Relaxed structures from a DFT study of SiH2 adsorbed on bare Ru(0001)

They can include metastable forms and reference structures, such as a clean host or a free molecule. Learned potentials proposed many of the starting structures, and made any amorphous part.

A slab (H2Ru64Si), relaxed in r2SCAN+rVV10 with the first 32 atoms held:
67
Lattice="10.788 0 0 -5.394 9.3427 0 0 0 23" pbc="T T F"
Ru 0 1.557 5
Ru 2.697 1.557 5
Ru 5.394 1.557 5
Ru 8.091 1.557 5
Ru -1.349 3.893 5
Ru 1.349 3.893 5
Ru 4.045 3.893 5
Ru 6.743 3.893 5
Ru -2.697 6.229 5
Ru 0 6.229 5
Ru 2.697 6.229 5
Ru 5.394 6.229 5
Ru -4.045 8.564 5
Ru -1.349 8.564 5
Ru 1.349 8.564 5
Ru 4.045 8.564 5
Ru 1.349 0.779 7.126
Ru 4.045 0.779 7.126
Ru 6.743 0.779 7.126
Ru 9.44 0.779 7.126
Ru 0 3.114 7.126
Ru 2.697 3.114 7.126
Ru 5.394 3.114 7.126
Ru 8.091 3.114 7.126
Ru -1.349 5.45 7.126
Ru 1.349 5.45 7.126
Ru 4.045 5.45 7.126
Ru 6.743 5.45 7.126
Ru -2.697 7.786 7.126
Ru 0 7.786 7.126
Ru 2.697 7.786 7.126
Ru 5.394 7.786 7.126
Ru 2.705 1.546 9.238
Ru 0.011 1.553 9.243
Ru 5.402 1.556 9.249
Ru -1.348 3.898 9.213
Ru 1.35 3.894 9.239
Ru 4.066 3.896 9.231
Ru 2.707 6.22 9.249
Ru -4.035 8.549 9.214
Ru 1.36 8.562 9.246
Ru 4.058 8.56 9.249
Ru 8.102 1.554 9.25
Ru 6.748 3.885 9.257
Ru -2.686 6.224 9.252
Ru 0.011 6.221 9.256
Ru 5.399 6.224 9.255
Ru -1.341 8.562 9.255
Ru 1.356 0.745 11.335
Ru 4.072 0.753 11.302
Ru 6.746 0.783 11.297
Ru 9.437 0.773 11.303
Ru -0.022 3.126 11.332
Ru 5.425 3.113 11.294
Ru 8.098 3.107 11.291
Ru 6.748 5.448 11.295
Ru -1.34 5.453 11.295
Ru 1.345 5.479 11.304
Ru 4.066 5.472 11.295
Ru -2.687 7.786 11.294
Ru 0.006 7.788 11.294
Ru 2.703 7.782 11.296
Ru 5.396 7.789 11.291
Ru 2.74 3.136 11.369
Si 1.323 2.313 13.103
H 2.885 3.216 13.052
H 1.32 2.312 14.589

A slab (H2Ru64Si), relaxed in rev-vdW-DF2 with the first 32 atoms held:
67
Lattice="10.8452 0 0 -5.4226 9.3922 0 0 0 23.1219" pbc="T T F"
Ru 0 1.565 5.027
Ru 2.711 1.565 5.027
Ru 5.423 1.565 5.027
Ru 8.134 1.565 5.027
Ru -1.356 3.914 5.027
Ru 1.356 3.914 5.027
Ru 4.066 3.914 5.027
Ru 6.779 3.914 5.027
Ru -2.711 6.262 5.027
Ru 0 6.262 5.027
Ru 2.711 6.262 5.027
Ru 5.423 6.262 5.027
Ru -4.066 8.609 5.027
Ru -1.356 8.609 5.027
Ru 1.356 8.609 5.027
Ru 4.066 8.609 5.027
Ru 1.356 0.783 7.164
Ru 4.066 0.783 7.164
Ru 6.779 0.783 7.164
Ru 9.49 0.783 7.164
Ru 0 3.131 7.164
Ru 2.711 3.131 7.164
Ru 5.423 3.131 7.164
Ru 8.134 3.131 7.164
Ru -1.356 5.479 7.164
Ru 1.356 5.479 7.164
Ru 4.066 5.479 7.164
Ru 6.779 5.479 7.164
Ru -2.711 7.827 7.164
Ru 0 7.827 7.164
Ru 2.711 7.827 7.164
Ru 5.423 7.827 7.164
Ru -0.002 1.564 9.288
Ru 2.724 1.565 9.286
Ru 5.425 1.561 9.302
Ru 8.145 1.561 9.303
Ru -1.362 3.912 9.262
Ru 1.363 3.909 9.291
Ru 4.085 3.913 9.263
Ru 6.787 3.907 9.3
Ru -2.703 6.262 9.304
Ru 0.007 6.255 9.297
Ru 2.719 6.253 9.296
Ru 5.428 6.26 9.302
Ru -4.06 8.591 9.28
Ru -1.352 8.606 9.297
Ru 1.362 8.602 9.294
Ru 4.077 8.607 9.296
Ru 1.358 0.736 11.423
Ru 4.103 0.773 11.364
Ru 6.778 0.777 11.355
Ru 9.462 0.771 11.366
Ru -0.023 3.145 11.392
Ru 2.744 3.142 11.395
Ru 5.427 3.123 11.355
Ru 8.135 3.123 11.356
Ru -1.347 5.477 11.351
Ru 1.359 5.487 11.364
Ru 4.065 5.476 11.352
Ru 6.782 5.476 11.356
Ru -2.696 7.803 11.355
Ru -0.002 7.823 11.357
Ru 2.716 7.824 11.357
Ru 5.413 7.8 11.356
H 1.361 0.57 13.118
Si 1.36 2.385 13.174
H 1.361 2.379 14.671

A slab (H2Ru64Si), relaxed in vdW-DF2 with the first 32 atoms held:
67
Lattice="11.1785 0 0 -5.5893 9.6809 0 0 0 23.8326" pbc="T T F"
Ru 0 1.613 5.181
Ru 2.795 1.613 5.181
Ru 5.589 1.613 5.181
Ru 8.384 1.613 5.181
Ru -1.398 4.034 5.181
Ru 1.398 4.034 5.181
Ru 4.191 4.034 5.181
Ru 6.987 4.034 5.181
Ru -2.795 6.455 5.181
Ru 0 6.455 5.181
Ru 2.795 6.455 5.181
Ru 5.589 6.455 5.181
Ru -4.191 8.874 5.181
Ru -1.398 8.874 5.181
Ru 1.398 8.874 5.181
Ru 4.191 8.874 5.181
Ru 1.398 0.807 7.384
Ru 4.191 0.807 7.384
Ru 6.987 0.807 7.384
Ru 9.782 0.807 7.384
Ru 0 3.227 7.384
Ru 2.795 3.227 7.384
Ru 5.589 3.227 7.384
Ru 8.384 3.227 7.384
Ru -1.398 5.647 7.384
Ru 1.398 5.647 7.384
Ru 4.191 5.647 7.384
Ru 6.987 5.647 7.384
Ru -2.795 8.068 7.384
Ru 0 8.068 7.384
Ru 2.795 8.068 7.384
Ru 5.589 8.068 7.384
Ru -1.405 4.032 9.54
Ru 4.21 4.033 9.543
Ru -0.001 1.614 9.577
Ru 2.805 1.614 9.576
Ru 5.591 1.61 9.586
Ru 8.395 1.611 9.587
Ru 1.405 4.026 9.58
Ru 6.995 4.027 9.585
Ru 0.005 6.446 9.58
Ru 2.803 6.445 9.58
Ru -2.786 6.455 9.59
Ru 5.593 6.453 9.587
Ru -4.186 8.856 9.569
Ru -1.395 8.87 9.581
Ru 1.403 8.866 9.577
Ru 4.202 8.872 9.579
Ru 4.235 0.794 11.707
Ru 6.987 0.8 11.7
Ru 9.745 0.792 11.709
Ru 5.59 3.217 11.7
Ru 8.387 3.217 11.701
Ru -1.385 5.642 11.697
Ru 4.187 5.642 11.698
Ru 6.99 5.645 11.701
Ru 1.401 5.662 11.707
Ru -2.776 8.041 11.701
Ru 5.576 8.038 11.701
Ru -0.003 8.062 11.702
Ru 2.8 8.064 11.701
Ru 1.4 0.754 11.787
Ru -0.025 3.244 11.757
Ru 2.829 3.238 11.76
H 1.402 0.719 13.53
Si 1.4 2.472 13.554
H 1.402 2.525 15.041

A slab (H2Ru64Si), relaxed in RPBE with the first 32 atoms held:
67
Lattice="10.939 0 0 -5.4695 9.4735 0 0 0 23.322" pbc="T T F"
Ru 0 1.579 5.07
Ru 2.735 1.579 5.07
Ru 5.47 1.579 5.07
Ru 8.204 1.579 5.07
Ru -1.368 3.947 5.07
Ru 1.368 3.947 5.07
Ru 4.102 3.947 5.07
Ru 6.837 3.947 5.07
Ru -2.735 6.316 5.07
Ru 0 6.316 5.07
Ru 2.735 6.316 5.07
Ru 5.469 6.316 5.07
Ru -4.102 8.684 5.07
Ru -1.368 8.684 5.07
Ru 1.368 8.684 5.07
Ru 4.102 8.684 5.07
Ru 1.368 0.79 7.226
Ru 4.102 0.79 7.226
Ru 6.837 0.79 7.226
Ru 9.572 0.79 7.226
Ru 0 3.158 7.226
Ru 2.735 3.158 7.226
Ru 5.469 3.158 7.226
Ru 8.204 3.158 7.226
Ru -1.368 5.526 7.226
Ru 1.368 5.526 7.226
Ru 4.102 5.526 7.226
Ru 6.837 5.526 7.226
Ru -2.735 7.895 7.226
Ru 0 7.895 7.226
Ru 2.735 7.895 7.226
Ru 5.47 7.895 7.226
Ru -1.373 3.945 9.342
Ru 4.12 3.947 9.343
Ru -0.001 1.577 9.368
Ru 2.748 1.578 9.367
Ru 5.473 1.575 9.383
Ru 8.216 1.575 9.385
Ru 1.375 3.942 9.371
Ru 6.846 3.941 9.381
Ru -2.726 6.316 9.386
Ru 0.007 6.309 9.378
Ru 2.744 6.308 9.377
Ru 5.475 6.314 9.384
Ru -4.095 8.665 9.361
Ru -1.364 8.68 9.378
Ru 1.374 8.676 9.374
Ru 4.113 8.681 9.377
Ru 6.837 0.783 11.448
Ru 5.474 3.15 11.449
Ru 8.205 3.149 11.45
Ru -1.358 5.524 11.445
Ru 4.1 5.523 11.445
Ru 6.841 5.524 11.449
Ru -2.718 7.869 11.449
Ru 2.74 7.892 11.45
Ru 5.459 7.866 11.45
Ru 1.37 0.742 11.529
Ru 4.139 0.78 11.457
Ru 9.543 0.778 11.46
Ru -0.02 3.172 11.491
Ru 2.765 3.169 11.493
Ru 1.371 5.534 11.457
Ru -0.002 7.89 11.451
H 1.372 0.591 13.23
Si 1.373 2.401 13.278
H 1.373 2.4 14.779

A slab (H2Ru64Si), relaxed in rev-vdW-DF2 with the first 32 atoms held:
67
Lattice="10.8452 0 0 -5.4226 9.3922 0 0 0 23.1219" pbc="T T F"
Ru 0 1.565 5.027
Ru 2.711 1.565 5.027
Ru 5.423 1.565 5.027
Ru 8.134 1.565 5.027
Ru -1.356 3.914 5.027
Ru 1.356 3.914 5.027
Ru 4.066 3.914 5.027
Ru 6.779 3.914 5.027
Ru -2.711 6.262 5.027
Ru 0 6.262 5.027
Ru 2.711 6.262 5.027
Ru 5.423 6.262 5.027
Ru -4.066 8.609 5.027
Ru -1.356 8.609 5.027
Ru 1.356 8.609 5.027
Ru 4.066 8.609 5.027
Ru 1.356 0.783 7.164
Ru 4.066 0.783 7.164
Ru 6.779 0.783 7.164
Ru 9.49 0.783 7.164
Ru 0 3.131 7.164
Ru 2.711 3.131 7.164
Ru 5.423 3.131 7.164
Ru 8.134 3.131 7.164
Ru -1.356 5.479 7.164
Ru 1.356 5.479 7.164
Ru 4.066 5.479 7.164
Ru 6.779 5.479 7.164
Ru -2.711 7.827 7.164
Ru 0 7.827 7.164
Ru 2.711 7.827 7.164
Ru 5.423 7.827 7.164
Ru 0.006 1.562 9.293
Ru 2.719 1.563 9.292
Ru 5.437 1.565 9.3
Ru 8.132 1.567 9.3
Ru -1.351 3.908 9.292
Ru 1.362 3.908 9.298
Ru 4.076 3.91 9.293
Ru 6.786 3.9 9.306
Ru -2.71 6.253 9.291
Ru 0.004 6.261 9.291
Ru 2.719 6.26 9.293
Ru 5.431 6.254 9.288
Ru -4.061 8.601 9.295
Ru -1.348 8.614 9.282
Ru 1.364 8.607 9.296
Ru 4.074 8.61 9.279
Ru 1.36 0.837 11.433
Ru 4.097 0.783 11.357
Ru 6.78 0.772 11.356
Ru 9.469 0.781 11.357
Ru -0.012 3.139 11.375
Ru 2.732 3.144 11.373
Ru 5.419 3.126 11.357
Ru 8.148 3.129 11.359
Ru -1.35 5.483 11.355
Ru 1.356 5.487 11.352
Ru 4.068 5.482 11.356
Ru 6.783 5.464 11.361
Ru -2.633 7.787 11.395
Ru -0.005 7.826 11.355
Ru 2.722 7.827 11.356
Ru 5.352 7.786 11.4
H 1.356 2.323 12.494
Si -4.061 8.554 13.124
H -4.057 8.572 14.626

A slab (H2Ru64Si), relaxed in vdW-DF2 with the first 32 atoms held:
67
Lattice="11.1785 0 0 -5.5893 9.6809 0 0 0 23.8326" pbc="T T F"
Ru 0 1.613 5.181
Ru 2.795 1.613 5.181
Ru 5.589 1.613 5.181
Ru 8.384 1.613 5.181
Ru -1.398 4.034 5.181
Ru 1.398 4.034 5.181
Ru 4.191 4.034 5.181
Ru 6.987 4.034 5.181
Ru -2.795 6.455 5.181
Ru 0 6.455 5.181
Ru 2.795 6.455 5.181
Ru 5.589 6.455 5.181
Ru -4.191 8.874 5.181
Ru -1.398 8.874 5.181
Ru 1.398 8.874 5.181
Ru 4.191 8.874 5.181
Ru 1.398 0.807 7.384
Ru 4.191 0.807 7.384
Ru 6.987 0.807 7.384
Ru 9.782 0.807 7.384
Ru 0 3.227 7.384
Ru 2.795 3.227 7.384
Ru 5.589 3.227 7.384
Ru 8.384 3.227 7.384
Ru -1.398 5.647 7.384
Ru 1.398 5.647 7.384
Ru 4.191 5.647 7.384
Ru 6.987 5.647 7.384
Ru -2.795 8.068 7.384
Ru 0 8.068 7.384
Ru 2.795 8.068 7.384
Ru 5.589 8.068 7.384
Ru 0.008 1.61 9.579
Ru 2.8 1.611 9.579
Ru 5.605 1.614 9.584
Ru 8.38 1.616 9.583
Ru -1.394 4.027 9.576
Ru 1.403 4.028 9.584
Ru 4.202 4.03 9.576
Ru 6.994 4.019 9.591
Ru -2.795 6.447 9.578
Ru 5.598 6.449 9.574
Ru 0.004 6.454 9.576
Ru 2.802 6.453 9.578
Ru -4.186 8.864 9.584
Ru -1.392 8.879 9.566
Ru 1.406 8.872 9.58
Ru 4.201 8.873 9.563
Ru 4.229 0.811 11.699
Ru 6.989 0.793 11.7
Ru 9.752 0.808 11.699
Ru -0.019 3.233 11.724
Ru 2.822 3.238 11.721
Ru 5.58 3.224 11.702
Ru 8.403 3.226 11.703
Ru 6.99 5.622 11.704
Ru -1.392 5.655 11.7
Ru 1.396 5.66 11.696
Ru 4.194 5.653 11.702
Ru -0.011 8.066 11.7
Ru 2.812 8.068 11.702
Ru 1.401 0.872 11.8
Ru -2.701 8.019 11.761
Ru 5.503 8.019 11.766
H 1.401 2.407 12.835
Si -4.186 8.822 13.481
H -4.183 8.823 14.974

A slab (H2Ru64Si), relaxed in RPBE with the first 32 atoms held:
67
Lattice="10.939 0 0 -5.4695 9.4735 0 0 0 23.322" pbc="T T F"
Ru 0 1.579 5.07
Ru 2.735 1.579 5.07
Ru 5.47 1.579 5.07
Ru 8.204 1.579 5.07
Ru -1.368 3.947 5.07
Ru 1.368 3.947 5.07
Ru 4.102 3.947 5.07
Ru 6.837 3.947 5.07
Ru -2.735 6.316 5.07
Ru 0 6.316 5.07
Ru 2.735 6.316 5.07
Ru 5.469 6.316 5.07
Ru -4.102 8.684 5.07
Ru -1.368 8.684 5.07
Ru 1.368 8.684 5.07
Ru 4.102 8.684 5.07
Ru 1.368 0.79 7.226
Ru 4.102 0.79 7.226
Ru 6.837 0.79 7.226
Ru 9.572 0.79 7.226
Ru 0 3.158 7.226
Ru 2.735 3.158 7.226
Ru 5.469 3.158 7.226
Ru 8.204 3.158 7.226
Ru -1.368 5.526 7.226
Ru 1.368 5.526 7.226
Ru 4.102 5.526 7.226
Ru 6.837 5.526 7.226
Ru -2.735 7.895 7.226
Ru 0 7.895 7.226
Ru 2.735 7.895 7.226
Ru 5.47 7.895 7.226
Ru 0.007 1.575 9.375
Ru 2.742 1.576 9.373
Ru 5.486 1.579 9.381
Ru 8.202 1.581 9.382
Ru -1.363 3.941 9.373
Ru 1.374 3.941 9.378
Ru 4.112 3.944 9.373
Ru 6.845 3.933 9.388
Ru -2.734 6.307 9.372
Ru 0.005 6.315 9.372
Ru 2.743 6.314 9.374
Ru 5.479 6.308 9.369
Ru -4.096 8.675 9.373
Ru -1.36 8.688 9.363
Ru 1.376 8.681 9.376
Ru 4.11 8.684 9.36
Ru 6.839 0.779 11.449
Ru -1.362 5.533 11.449
Ru 1.368 5.535 11.445
Ru 4.104 5.531 11.45
Ru -0.006 7.893 11.448
Ru 2.748 7.895 11.449
Ru 1.373 0.849 11.537
Ru 4.133 0.79 11.451
Ru 9.55 0.787 11.45
Ru -0.009 3.165 11.469
Ru 2.753 3.169 11.467
Ru 5.467 3.154 11.451
Ru 8.218 3.156 11.453
Ru 6.841 5.511 11.456
Ru -2.656 7.854 11.494
Ru 5.398 7.853 11.498
H 1.367 2.34 12.585
Si -4.097 8.629 13.225
H -4.094 8.643 14.732
